Relaxed structures from a DFT study of an adlayer of atomic B on Mo(110)

They can include metastable forms and reference structures, such as a clean host or a free molecule. Learned potentials proposed many of the starting structures, and made any amorphous part.

A slab (BMo64), relaxed in rev-vdW-DF2 with the first 32 atoms held:
65
Lattice="10.9074 0 0 -3.6358 10.2836 0 0 0 22.5" pbc="T T F"
Mo 0 0 6
Mo 2.727 0 6
Mo 5.454 0 6
Mo 8.181 0 6
Mo -0.909 2.571 6
Mo 1.818 2.571 6
Mo 4.545 2.571 6
Mo 7.272 2.571 6
Mo -1.818 5.142 6
Mo 0.909 5.142 6
Mo 3.636 5.142 6
Mo 6.363 5.142 6
Mo -2.727 7.713 6
Mo 0 7.713 6
Mo 2.727 7.713 6
Mo 5.454 7.713 6
Mo 0.909 1.285 8.226
Mo 3.636 1.285 8.226
Mo 6.363 1.285 8.226
Mo 9.089 1.285 8.226
Mo 0 3.856 8.226
Mo 2.727 3.856 8.226
Mo 5.454 3.856 8.226
Mo 8.181 3.856 8.226
Mo -0.909 6.427 8.226
Mo 1.818 6.427 8.226
Mo 4.545 6.427 8.226
Mo 7.272 6.427 8.226
Mo -1.818 8.998 8.226
Mo 0.909 8.998 8.226
Mo 3.636 8.998 8.226
Mo 6.363 8.998 8.226
Mo -0.909 2.571 10.439
Mo 0.935 5.18 10.421
Mo 4.518 10.246 10.421
Mo 2.706 0.015 10.478
Mo 5.44 0.003 10.463
Mo 10.897 0.002 10.474
Mo 1.813 2.58 10.474
Mo 4.545 2.571 10.457
Mo 7.276 2.562 10.474
Mo -1.808 5.14 10.474
Mo 3.649 5.139 10.463
Mo 6.383 5.128 10.479
Mo -2.727 7.713 10.457
Mo -0.007 7.725 10.463
Mo 2.727 7.713 10.459
Mo 5.461 7.701 10.463
Mo 9.011 1.176 12.602
Mo 3.613 1.293 12.604
Mo 6.315 1.294 12.606
Mo 2.774 3.849 12.606
Mo 5.475 3.85 12.604
Mo 0.077 3.967 12.602
Mo 1.828 6.442 12.586
Mo 4.54 6.431 12.603
Mo 7.285 6.409 12.604
Mo -0.933 6.469 12.606
Mo -1.832 9.017 12.604
Mo 0.913 8.995 12.603
Mo 3.625 8.984 12.586
Mo 6.386 8.957 12.606
Mo 0.835 1.338 12.691
Mo 8.253 3.805 12.691
B 9.995 2.573 13.804

A slab (B3Mo64), relaxed in rev-vdW-DF2 with the first 32 atoms held:
67
Lattice="10.9074 0 0 -3.6358 10.2836 0 0 0 22.5" pbc="T T F"
Mo 0 0 6
Mo 2.727 0 6
Mo 5.454 0 6
Mo 8.181 0 6
Mo -0.909 2.571 6
Mo 1.818 2.571 6
Mo 4.545 2.571 6
Mo 7.272 2.571 6
Mo -1.818 5.142 6
Mo 0.909 5.142 6
Mo 3.636 5.142 6
Mo 6.363 5.142 6
Mo -2.727 7.713 6
Mo 0 7.713 6
Mo 2.727 7.713 6
Mo 5.454 7.713 6
Mo 0.909 1.285 8.226
Mo 3.636 1.285 8.226
Mo 6.363 1.285 8.226
Mo 9.089 1.285 8.226
Mo 0 3.856 8.226
Mo 2.727 3.856 8.226
Mo 5.454 3.856 8.226
Mo 8.181 3.856 8.226
Mo -0.909 6.427 8.226
Mo 1.818 6.427 8.226
Mo 4.545 6.427 8.226
Mo 7.272 6.427 8.226
Mo -1.818 8.998 8.226
Mo 0.909 8.998 8.226
Mo 3.636 8.998 8.226
Mo 6.363 8.998 8.226
Mo 1.841 2.611 10.428
Mo 4.557 2.572 10.448
Mo 5.432 7.683 10.43
Mo -0.901 10.273 10.444
Mo -0.903 2.573 10.5
Mo 7.28 2.553 10.474
Mo -1.807 5.148 10.482
Mo 3.639 5.139 10.463
Mo 6.366 5.142 10.455
Mo 0.912 5.157 10.459
Mo -0.021 7.718 10.481
Mo 2.711 7.712 10.475
Mo 8.169 7.72 10.477
Mo 1.811 10.28 10.456
Mo 4.538 10.257 10.453
Mo 7.251 10.274 10.452
Mo 1.09 1.31 12.55
Mo 3.717 1.274 12.614
Mo 6.334 1.293 12.605
Mo 2.76 3.871 12.591
Mo 5.431 3.872 12.611
Mo -0.956 6.448 12.605
Mo 1.796 6.391 12.594
Mo 4.55 6.445 12.592
Mo 7.265 6.441 12.627
Mo 0.868 9.004 12.602
Mo 3.628 8.998 12.584
Mo 9.025 1.238 12.72
Mo 0.009 3.785 12.726
Mo 8.095 3.916 12.681
Mo -1.86 9.017 12.701
Mo 6.359 8.976 12.652
B 10.784 0.238 13.948
B 9.388 2.974 14.094
B -0.284 1.929 14.16

A slab (B3Mo64), relaxed in rev-vdW-DF2 with the first 32 atoms held:
67
Lattice="10.9074 0 0 -3.6358 10.2836 0 0 0 22.5" pbc="T T F"
Mo 0 0 6
Mo 2.727 0 6
Mo 5.454 0 6
Mo 8.181 0 6
Mo -0.909 2.571 6
Mo 1.818 2.571 6
Mo 4.545 2.571 6
Mo 7.272 2.571 6
Mo -1.818 5.142 6
Mo 0.909 5.142 6
Mo 3.636 5.142 6
Mo 6.363 5.142 6
Mo -2.727 7.713 6
Mo 0 7.713 6
Mo 2.727 7.713 6
Mo 5.454 7.713 6
Mo 0.909 1.285 8.226
Mo 3.636 1.285 8.226
Mo 6.363 1.285 8.226
Mo 9.089 1.285 8.226
Mo 0 3.856 8.226
Mo 2.727 3.856 8.226
Mo 5.454 3.856 8.226
Mo 8.181 3.856 8.226
Mo -0.909 6.427 8.226
Mo 1.818 6.427 8.226
Mo 4.545 6.427 8.226
Mo 7.272 6.427 8.226
Mo -1.818 8.998 8.226
Mo 0.909 8.998 8.226
Mo 3.636 8.998 8.226
Mo 6.363 8.998 8.226
Mo 8.198 0.037 10.427
Mo -0.889 2.59 10.439
Mo 0.897 5.116 10.439
Mo 2.697 7.684 10.427
Mo 5.477 7.696 10.438
Mo 0 0.007 10.478
Mo 1.821 2.568 10.453
Mo 4.549 2.567 10.475
Mo 7.281 2.588 10.468
Mo 3.63 5.139 10.478
Mo 6.351 5.144 10.464
Mo 9.078 5.15 10.475
Mo -0.013 7.698 10.468
Mo 8.175 7.723 10.464
Mo -0.904 10.281 10.475
Mo 1.826 10.278 10.483
Mo 3.814 8.872 12.497
Mo 0.91 1.282 12.626
Mo 3.553 1.343 12.634
Mo 9.058 1.278 12.643
Mo 8.159 3.844 12.6
Mo -0.004 3.859 12.564
Mo 2.73 3.856 12.626
Mo 5.426 3.874 12.623
Mo -0.905 6.451 12.6
Mo 1.813 6.459 12.642
Mo 7.221 6.462 12.604
Mo -1.844 9.018 12.623
Mo 6.257 1.291 12.706
Mo 4.563 6.379 12.674
Mo 6.414 8.996 12.674
Mo 0.868 9.095 12.705
B 7.726 0.216 13.972
B 2.371 8.069 13.972
B 2.562 9.757 14.102

A slab (B3Mo64), relaxed in rev-vdW-DF2 with the first 32 atoms held:
67
Lattice="10.9074 0 0 -3.6358 10.2836 0 0 0 22.5" pbc="T T F"
Mo 0 0 6
Mo 2.727 0 6
Mo 5.454 0 6
Mo 8.181 0 6
Mo -0.909 2.571 6
Mo 1.818 2.571 6
Mo 4.545 2.571 6
Mo 7.272 2.571 6
Mo -1.818 5.142 6
Mo 0.909 5.142 6
Mo 3.636 5.142 6
Mo 6.363 5.142 6
Mo -2.727 7.713 6
Mo 0 7.713 6
Mo 2.727 7.713 6
Mo 5.454 7.713 6
Mo 0.909 1.285 8.226
Mo 3.636 1.285 8.226
Mo 6.363 1.285 8.226
Mo 9.089 1.285 8.226
Mo 0 3.856 8.226
Mo 2.727 3.856 8.226
Mo 5.454 3.856 8.226
Mo 8.181 3.856 8.226
Mo -0.909 6.427 8.226
Mo 1.818 6.427 8.226
Mo 4.545 6.427 8.226
Mo 7.272 6.427 8.226
Mo -1.818 8.998 8.226
Mo 0.909 8.998 8.226
Mo 3.636 8.998 8.226
Mo 6.363 8.998 8.226
Mo 8.192 0.005 10.392
Mo 1.84 2.592 10.438
Mo 4.557 2.571 10.448
Mo 0.89 5.128 10.392
Mo 2.719 7.716 10.443
Mo -0.894 2.58 10.467
Mo 7.268 2.584 10.461
Mo 3.631 5.142 10.481
Mo 9.084 5.14 10.483
Mo 6.359 5.152 10.487
Mo -0.01 7.711 10.485
Mo 5.442 7.693 10.451
Mo 8.169 7.719 10.481
Mo -0.893 10.267 10.478
Mo 1.817 10.281 10.461
Mo 7.267 10.276 10.468
Mo 1.044 1.306 12.615
Mo 3.714 1.262 12.609
Mo 6.283 1.317 12.624
Mo 8.958 1.281 12.592
Mo 2.757 3.83 12.583
Mo 5.474 3.87 12.607
Mo 1.72 6.306 12.59
Mo -0.961 6.437 12.62
Mo 7.263 6.424 12.62
Mo 3.686 9.087 12.565
Mo -0.025 3.816 12.664
Mo 8.176 3.85 12.679
Mo 4.495 6.499 12.688
Mo 0.954 8.943 12.714
Mo -1.786 9 12.664
Mo 6.41 9.039 12.683
B 2.71 7.705 13.794
B 10.501 0.465 13.991
B -0.517 2.139 13.991

A slab (B3Mo64), relaxed in rev-vdW-DF2 with the first 32 atoms held:
67
Lattice="10.9074 0 0 -3.6358 10.2836 0 0 0 22.5" pbc="T T F"
Mo 0 0 6
Mo 2.727 0 6
Mo 5.454 0 6
Mo 8.181 0 6
Mo -0.909 2.571 6
Mo 1.818 2.571 6
Mo 4.545 2.571 6
Mo 7.272 2.571 6
Mo -1.818 5.142 6
Mo 0.909 5.142 6
Mo 3.636 5.142 6
Mo 6.363 5.142 6
Mo -2.727 7.713 6
Mo 0 7.713 6
Mo 2.727 7.713 6
Mo 5.454 7.713 6
Mo 0.909 1.285 8.226
Mo 3.636 1.285 8.226
Mo 6.363 1.285 8.226
Mo 9.089 1.285 8.226
Mo 0 3.856 8.226
Mo 2.727 3.856 8.226
Mo 5.454 3.856 8.226
Mo 8.181 3.856 8.226
Mo -0.909 6.427 8.226
Mo 1.818 6.427 8.226
Mo 4.545 6.427 8.226
Mo 7.272 6.427 8.226
Mo -1.818 8.998 8.226
Mo 0.909 8.998 8.226
Mo 3.636 8.998 8.226
Mo 6.363 8.998 8.226
Mo 5.476 0.024 10.447
Mo 8.191 0.001 10.435
Mo -0.865 2.6 10.434
Mo 9.08 5.125 10.447
Mo 2.697 7.683 10.425
Mo 8.14 7.69 10.445
Mo -0.001 0.012 10.464
Mo 2.74 0.009 10.463
Mo 1.838 2.566 10.485
Mo 4.573 2.581 10.457
Mo 7.29 2.57 10.479
Mo 0.901 5.15 10.486
Mo 3.627 5.138 10.471
Mo 6.355 5.14 10.465
Mo -0.033 7.705 10.467
Mo 5.436 7.71 10.462
Mo 9.181 1.373 12.604
Mo 5.44 3.814 12.591
Mo 0.03 3.867 12.608
Mo 2.707 3.868 12.622
Mo 8.194 3.909 12.596
Mo 1.825 6.424 12.649
Mo 4.544 6.398 12.618
Mo 7.242 6.431 12.58
Mo 3.622 8.916 12.609
Mo -2.006 8.979 12.606
Mo 0.978 9.027 12.597
Mo 0.955 1.264 12.696
Mo 3.639 1.255 12.675
Mo 6.435 1.251 12.679
Mo -0.901 6.477 12.687
Mo 6.231 9.031 12.71
B 8.161 0.056 13.853
B -0.452 8.192 13.994
B -0.579 9.88 13.985

A slab (B6Mo64), relaxed in rev-vdW-DF2 with the first 32 atoms held:
70
Lattice="10.9074 0 0 -3.6358 10.2836 0 0 0 22.5" pbc="T T F"
Mo 0 0 6
Mo 2.727 0 6
Mo 5.454 0 6
Mo 8.181 0 6
Mo -0.909 2.571 6
Mo 1.818 2.571 6
Mo 4.545 2.571 6
Mo 7.272 2.571 6
Mo -1.818 5.142 6
Mo 0.909 5.142 6
Mo 3.636 5.142 6
Mo 6.363 5.142 6
Mo -2.727 7.713 6
Mo 0 7.713 6
Mo 2.727 7.713 6
Mo 5.454 7.713 6
Mo 0.909 1.285 8.226
Mo 3.636 1.285 8.226
Mo 6.363 1.285 8.226
Mo 9.089 1.285 8.226
Mo 0 3.856 8.226
Mo 2.727 3.856 8.226
Mo 5.454 3.856 8.226
Mo 8.181 3.856 8.226
Mo -0.909 6.427 8.226
Mo 1.818 6.427 8.226
Mo 4.545 6.427 8.226
Mo 7.272 6.427 8.226
Mo -1.818 8.998 8.226
Mo 0.909 8.998 8.226
Mo 3.636 8.998 8.226
Mo 6.363 8.998 8.226
Mo 5.45 0.002 10.46
Mo 1.821 2.568 10.46
Mo 4.564 2.598 10.461
Mo 7.276 2.596 10.455
Mo 9.992 2.578 10.452
Mo -1.815 5.139 10.475
Mo 0.9 5.146 10.452
Mo 3.657 5.154 10.455
Mo 6.373 5.156 10.479
Mo -0.022 7.7 10.455
Mo 2.735 7.709 10.452
Mo 5.45 7.715 10.475
Mo 8.17 7.698 10.479
Mo -0.929 10.256 10.461
Mo 4.551 10.277 10.452
Mo 7.267 10.259 10.455
Mo 6.471 1.202 12.647
Mo 3.635 1.285 12.584
Mo 9.089 1.285 12.613
Mo 0.799 1.368 12.647
Mo 8.199 3.823 12.608
Mo 2.612 3.932 12.647
Mo -0.872 6.421 12.608
Mo 1.817 6.427 12.613
Mo 4.507 6.434 12.608
Mo 7.271 6.427 12.581
Mo 1.023 8.923 12.647
Mo 6.344 9.031 12.608
Mo 5.376 3.747 12.738
Mo -0.063 3.9 12.668
Mo 3.698 8.954 12.668
Mo -1.741 9.107 12.738
B 5.065 0.274 14.124
B 2.206 2.296 14.124
B 2.121 0.576 14.194
B 5.15 1.995 14.194
B 3.8 2.95 14.194
B -0.165 9.905 14.194

A slab (B6Mo64), relaxed in rev-vdW-DF2 with the first 32 atoms held:
70
Lattice="10.9074 0 0 -3.6358 10.2836 0 0 0 22.5" pbc="T T F"
Mo 0 0 6
Mo 2.727 0 6
Mo 5.454 0 6
Mo 8.181 0 6
Mo -0.909 2.571 6
Mo 1.818 2.571 6
Mo 4.545 2.571 6
Mo 7.272 2.571 6
Mo -1.818 5.142 6
Mo 0.909 5.142 6
Mo 3.636 5.142 6
Mo 6.363 5.142 6
Mo -2.727 7.713 6
Mo 0 7.713 6
Mo 2.727 7.713 6
Mo 5.454 7.713 6
Mo 0.909 1.285 8.226
Mo 3.636 1.285 8.226
Mo 6.363 1.285 8.226
Mo 9.089 1.285 8.226
Mo 0 3.856 8.226
Mo 2.727 3.856 8.226
Mo 5.454 3.856 8.226
Mo 8.181 3.856 8.226
Mo -0.909 6.427 8.226
Mo 1.818 6.427 8.226
Mo 4.545 6.427 8.226
Mo 7.272 6.427 8.226
Mo -1.818 8.998 8.226
Mo 0.909 8.998 8.226
Mo 3.636 8.998 8.226
Mo 6.363 8.998 8.226
Mo 0.02 0.032 10.42
Mo 4.526 2.539 10.42
Mo 3.608 5.124 10.414
Mo -2.699 7.732 10.412
Mo 8.178 0.007 10.529
Mo 1.805 2.575 10.453
Mo 7.274 2.564 10.529
Mo 9.978 2.598 10.473
Mo 0.9 5.148 10.46
Mo 6.379 5.151 10.475
Mo 9.078 5.162 10.469
Mo 0.01 7.707 10.46
Mo 2.74 7.693 10.469
Mo 5.437 7.704 10.475
Mo -0.896 10.281 10.454
Mo 1.838 10.257 10.473
Mo 6.555 8.997 12.55
Mo 0.955 1.287 12.591
Mo 3.591 1.287 12.592
Mo 0.018 3.841 12.618
Mo 2.64 3.881 12.602
Mo 5.263 3.86 12.55
Mo -0.946 6.404 12.59
Mo 1.857 6.453 12.591
Mo -1.73 8.975 12.602
Mo 0.893 9.014 12.617
Mo 4.546 6.426 12.717
Mo 7.27 6.431 12.716
Mo 9.218 1.206 12.765
Mo 6.236 1.366 12.767
Mo 8.23 3.833 12.785
Mo 3.587 9.024 12.785
B 6.493 4.884 13.983
B 5.326 7.972 13.983
B 7.695 0.458 14.238
B 7.759 2.115 14.238
B 6.587 3.231 14.196
B 5.232 9.624 14.197

A slab (B9Mo64), relaxed in rev-vdW-DF2 with the first 32 atoms held:
73
Lattice="10.9074 0 0 -3.6358 10.2836 0 0 0 22.5" pbc="T T F"
Mo 0 0 6
Mo 2.727 0 6
Mo 5.454 0 6
Mo 8.181 0 6
Mo -0.909 2.571 6
Mo 1.818 2.571 6
Mo 4.545 2.571 6
Mo 7.272 2.571 6
Mo -1.818 5.142 6
Mo 0.909 5.142 6
Mo 3.636 5.142 6
Mo 6.363 5.142 6
Mo -2.727 7.713 6
Mo 0 7.713 6
Mo 2.727 7.713 6
Mo 5.454 7.713 6
Mo 0.909 1.285 8.226
Mo 3.636 1.285 8.226
Mo 6.363 1.285 8.226
Mo 9.089 1.285 8.226
Mo 0 3.856 8.226
Mo 2.727 3.856 8.226
Mo 5.454 3.856 8.226
Mo 8.181 3.856 8.226
Mo -0.909 6.427 8.226
Mo 1.818 6.427 8.226
Mo 4.545 6.427 8.226
Mo 7.272 6.427 8.226
Mo -1.818 8.998 8.226
Mo 0.909 8.998 8.226
Mo 3.636 8.998 8.226
Mo 6.363 8.998 8.226
Mo 1.788 2.561 10.438
Mo 4.551 2.611 10.426
Mo 7.236 2.555 10.426
Mo 3.657 5.151 10.443
Mo 0.021 7.737 10.436
Mo -0.933 10.254 10.445
Mo 5.454 0 10.5
Mo 9.979 2.578 10.462
Mo 9.088 5.141 10.454
Mo 0.901 5.161 10.465
Mo 6.375 5.167 10.482
Mo 2.754 7.706 10.484
Mo 5.489 7.729 10.455
Mo 8.187 7.691 10.477
Mo 4.554 10.273 10.459
Mo 7.274 10.264 10.461
Mo 3.633 1.32 12.524
Mo 9.091 1.273 12.641
Mo 8.126 3.762 12.618
Mo 2.492 3.9 12.615
Mo -0.814 6.515 12.613
Mo 6.375 8.991 12.591
Mo 6.493 1.159 12.686
Mo 0.758 1.386 12.659
Mo 5.407 3.751 12.741
Mo 1.864 6.42 12.716
Mo 4.566 6.393 12.652
Mo 7.334 6.412 12.68
Mo 1.073 8.918 12.703
Mo 3.727 8.934 12.681
Mo -1.734 9.154 12.726
Mo -0.168 3.939 12.78
B 9.045 5.188 13.857
B 3.858 4.874 13.981
B 4.992 0.346 14.204
B 2.107 0.593 14.242
B 5.119 2.02 14.219
B 2.229 2.261 14.154
B -0.18 9.915 14.243
B 3.78 3.082 14.275
B 3.606 1.342 14.792

A slab (B9Mo64), relaxed in rev-vdW-DF2 with the first 32 atoms held:
73
Lattice="10.9074 0 0 -3.6358 10.2836 0 0 0 22.5" pbc="T T F"
Mo 0 0 6
Mo 2.727 0 6
Mo 5.454 0 6
Mo 8.181 0 6
Mo -0.909 2.571 6
Mo 1.818 2.571 6
Mo 4.545 2.571 6
Mo 7.272 2.571 6
Mo -1.818 5.142 6
Mo 0.909 5.142 6
Mo 3.636 5.142 6
Mo 6.363 5.142 6
Mo -2.727 7.713 6
Mo 0 7.713 6
Mo 2.727 7.713 6
Mo 5.454 7.713 6
Mo 0.909 1.285 8.226
Mo 3.636 1.285 8.226
Mo 6.363 1.285 8.226
Mo 9.089 1.285 8.226
Mo 0 3.856 8.226
Mo 2.727 3.856 8.226
Mo 5.454 3.856 8.226
Mo 8.181 3.856 8.226
Mo -0.909 6.427 8.226
Mo 1.818 6.427 8.226
Mo 4.545 6.427 8.226
Mo 7.272 6.427 8.226
Mo -1.818 8.998 8.226
Mo 0.909 8.998 8.226
Mo 3.636 8.998 8.226
Mo 6.363 8.998 8.226
Mo 9.98 2.539 10.419
Mo 4.562 2.614 10.431
Mo 6.345 5.117 10.404
Mo 0.877 5.158 10.446
Mo 2.749 7.748 10.414
Mo -0.907 10.279 10.412
Mo 5.465 0.017 10.478
Mo 1.811 2.583 10.506
Mo 7.274 2.571 10.452
Mo 3.617 5.147 10.471
Mo 9.062 5.147 10.49
Mo -0.015 7.728 10.479
Mo 5.472 7.692 10.482
Mo 8.185 7.687 10.511
Mo -3.612 10.265 10.479
Mo 4.574 10.262 10.462
Mo 3.66 1.361 12.549
Mo 9.109 1.259 12.618
Mo 8.145 3.74 12.624
Mo -0.158 3.863 12.641
Mo 7.03 6.08 12.621
Mo 4.454 6.394 12.615
Mo 1.845 6.548 12.619
Mo 3.755 8.947 12.64
Mo 6.42 8.979 12.628
Mo 6.512 1.196 12.675
Mo 0.812 1.421 12.715
Mo 5.319 3.751 12.726
Mo -0.936 6.443 12.732
Mo 1.1 9.006 12.679
Mo -1.578 9.309 12.75
Mo 2.464 4.028 12.852
B 8.165 7.688 13.271
B 0.706 5.329 13.884
B 5.074 0.381 14.206
B 2.291 2.296 14.242
B 2.18 0.635 14.313
B 5.199 2.069 14.254
B 3.831 3.016 14.274
B -0.089 9.977 14.296
B 3.696 1.357 14.825

A slab (B9Mo64), relaxed in rev-vdW-DF2 with the first 32 atoms held:
73
Lattice="10.9074 0 0 -3.6358 10.2836 0 0 0 22.5" pbc="T T F"
Mo 0 0 6
Mo 2.727 0 6
Mo 5.454 0 6
Mo 8.181 0 6
Mo -0.909 2.571 6
Mo 1.818 2.571 6
Mo 4.545 2.571 6
Mo 7.272 2.571 6
Mo -1.818 5.142 6
Mo 0.909 5.142 6
Mo 3.636 5.142 6
Mo 6.363 5.142 6
Mo -2.727 7.713 6
Mo 0 7.713 6
Mo 2.727 7.713 6
Mo 5.454 7.713 6
Mo 0.909 1.285 8.226
Mo 3.636 1.285 8.226
Mo 6.363 1.285 8.226
Mo 9.089 1.285 8.226
Mo 0 3.856 8.226
Mo 2.727 3.856 8.226
Mo 5.454 3.856 8.226
Mo 8.181 3.856 8.226
Mo -0.909 6.427 8.226
Mo 1.818 6.427 8.226
Mo 4.545 6.427 8.226
Mo 7.272 6.427 8.226
Mo -1.818 8.998 8.226
Mo 0.909 8.998 8.226
Mo 3.636 8.998 8.226
Mo 6.363 8.998 8.226
Mo 1.77 2.511 10.329
Mo 4.596 2.582 10.432
Mo 9.966 2.574 10.435
Mo 3.684 5.21 10.372
Mo 5.479 7.753 10.433
Mo 7.251 10.233 10.43
Mo 5.443 0.021 10.508
Mo 8.155 0.015 10.478
Mo 7.266 2.604 10.482
Mo -1.813 5.133 10.513
Mo 0.868 5.171 10.486
Mo 6.384 5.17 10.487
Mo -2.701 7.689 10.505
Mo 0.007 7.71 10.524
Mo 2.742 7.729 10.494
Mo -0.912 10.242 10.485
Mo 2.662 3.821 12.253
Mo 0.731 1.304 12.562
Mo 9.057 1.299 12.617
Mo 3.552 1.411 12.636
Mo 8.191 3.858 12.627
Mo 4.569 6.433 12.63
Mo 7.289 6.438 12.625
Mo 6.337 8.995 12.576
Mo 6.401 1.278 12.73
Mo 3.69 8.949 12.656
Mo 1.019 8.995 12.746
Mo 0.022 3.837 12.762
Mo 5.372 3.832 12.779
Mo -0.844 6.408 12.786
Mo 1.888 6.383 12.802
Mo -1.751 9.127 12.778
B 3.562 4.965 13.952
B 1.962 2.491 14.058
B 4.944 0.431 14.195
B 2.026 0.683 14.171
B 4.981 2.147 14.237
B 0.544 5.365 14.215
B -0.251 10.019 14.243
B 3.569 3.249 14.305
B 1.944 4.312 14.347

A slab (B9Mo64), relaxed in rev-vdW-DF2 with the first 32 atoms held:
73
Lattice="10.9074 0 0 -3.6358 10.2836 0 0 0 22.5" pbc="T T F"
Mo 0 0 6
Mo 2.727 0 6
Mo 5.454 0 6
Mo 8.181 0 6
Mo -0.909 2.571 6
Mo 1.818 2.571 6
Mo 4.545 2.571 6
Mo 7.272 2.571 6
Mo -1.818 5.142 6
Mo 0.909 5.142 6
Mo 3.636 5.142 6
Mo 6.363 5.142 6
Mo -2.727 7.713 6
Mo 0 7.713 6
Mo 2.727 7.713 6
Mo 5.454 7.713 6
Mo 0.909 1.285 8.226
Mo 3.636 1.285 8.226
Mo 6.363 1.285 8.226
Mo 9.089 1.285 8.226
Mo 0 3.856 8.226
Mo 2.727 3.856 8.226
Mo 5.454 3.856 8.226
Mo 8.181 3.856 8.226
Mo -0.909 6.427 8.226
Mo 1.818 6.427 8.226
Mo 4.545 6.427 8.226
Mo 7.272 6.427 8.226
Mo -1.818 8.998 8.226
Mo 0.909 8.998 8.226
Mo 3.636 8.998 8.226
Mo 6.363 8.998 8.226
Mo 1.753 2.511 10.338
Mo 4.618 2.596 10.403
Mo 9.961 2.582 10.444
Mo 3.681 5.206 10.388
Mo 5.477 7.751 10.44
Mo 7.255 10.24 10.446
Mo 5.447 0.006 10.518
Mo 8.158 0.014 10.474
Mo 7.269 2.6 10.49
Mo -1.794 5.128 10.526
Mo 0.889 5.163 10.476
Mo 6.39 5.176 10.479
Mo 0.012 7.699 10.523
Mo 2.73 7.727 10.499
Mo 8.183 7.687 10.477
Mo -0.924 10.228 10.46
Mo 2.683 3.811 12.263
Mo 3.575 1.357 12.523
Mo 9.042 1.317 12.641
Mo 0.725 1.363 12.574
Mo 8.196 3.843 12.634
Mo -0.867 6.44 12.624
Mo 4.55 6.402 12.628
Mo 7.289 6.445 12.622
Mo 6.363 8.992 12.579
Mo 6.414 1.233 12.747
Mo 3.675 8.939 12.661
Mo 5.371 3.831 12.797
Mo 1.025 8.958 12.778
Mo -1.749 9.134 12.755
Mo 0.083 3.874 12.869
Mo 1.885 6.296 12.871
B 3.542 4.967 14.032
B 2.015 0.715 14.235
B 1.986 2.462 14.159
B 4.896 0.444 14.25
B 4.988 2.132 14.276
B 3.621 3.227 14.329
B 2.042 4.219 14.345
B -0.277 10.014 14.276
B 3.49 1.423 14.794

A slab (B12Mo64), relaxed in rev-vdW-DF2 with the first 32 atoms held:
76
Lattice="10.9074 0 0 -3.6358 10.2836 0 0 0 22.5" pbc="T T F"
Mo 0 0 6
Mo 2.727 0 6
Mo 5.454 0 6
Mo 8.181 0 6
Mo -0.909 2.571 6
Mo 1.818 2.571 6
Mo 4.545 2.571 6
Mo 7.272 2.571 6
Mo -1.818 5.142 6
Mo 0.909 5.142 6
Mo 3.636 5.142 6
Mo 6.363 5.142 6
Mo -2.727 7.713 6
Mo 0 7.713 6
Mo 2.727 7.713 6
Mo 5.454 7.713 6
Mo 0.909 1.285 8.226
Mo 3.636 1.285 8.226
Mo 6.363 1.285 8.226
Mo 9.089 1.285 8.226
Mo 0 3.856 8.226
Mo 2.727 3.856 8.226
Mo 5.454 3.856 8.226
Mo 8.181 3.856 8.226
Mo -0.909 6.427 8.226
Mo 1.818 6.427 8.226
Mo 4.545 6.427 8.226
Mo 7.272 6.427 8.226
Mo -1.818 8.998 8.226
Mo 0.909 8.998 8.226
Mo 3.636 8.998 8.226
Mo 6.363 8.998 8.226
Mo -0.885 2.602 10.393
Mo 6.334 5.109 10.45
Mo 0.915 5.158 10.44
Mo 2.686 7.691 10.419
Mo 4.507 10.279 10.425
Mo 2.738 0.005 10.463
Mo 4.567 2.535 10.484
Mo 1.854 2.553 10.451
Mo 7.259 2.566 10.484
Mo 3.633 5.125 10.459
Mo -1.811 5.161 10.48
Mo -2.717 7.737 10.479
Mo -0.032 7.742 10.489
Mo 5.436 7.712 10.494
Mo -3.602 10.28 10.455
Mo 1.804 10.274 10.476
Mo 9.301 1.347 12.526
Mo 3.612 1.299 12.62
Mo 0.162 3.741 12.618
Mo 2.765 3.872 12.622
Mo 8.223 3.865 12.649
Mo 1.789 6.425 12.615
Mo 7.231 6.388 12.591
Mo 0.882 8.992 12.614
Mo 0.997 1.228 12.663
Mo 4.374 6.563 12.662
Mo -1.985 8.887 12.748
Mo 3.478 9.05 12.666
Mo 6.396 1.41 12.807
Mo 5.388 4.006 12.812
Mo -0.817 6.268 12.796
Mo 6.125 9.096 12.755
B 8.032 0.272 13.896
B 9.687 2.815 14.169
B -1.052 4.471 14.249
B 5.815 7.43 14.217
B 8.128 2.008 14.303
B 6.807 3.037 14.283
B 5.651 5.784 14.265
B -2.218 7.205 14.279
B 7.357 8.146 14.283
B 6.933 4.73 14.435
B 8.575 5.51 14.434
B 7.174 6.459 14.876
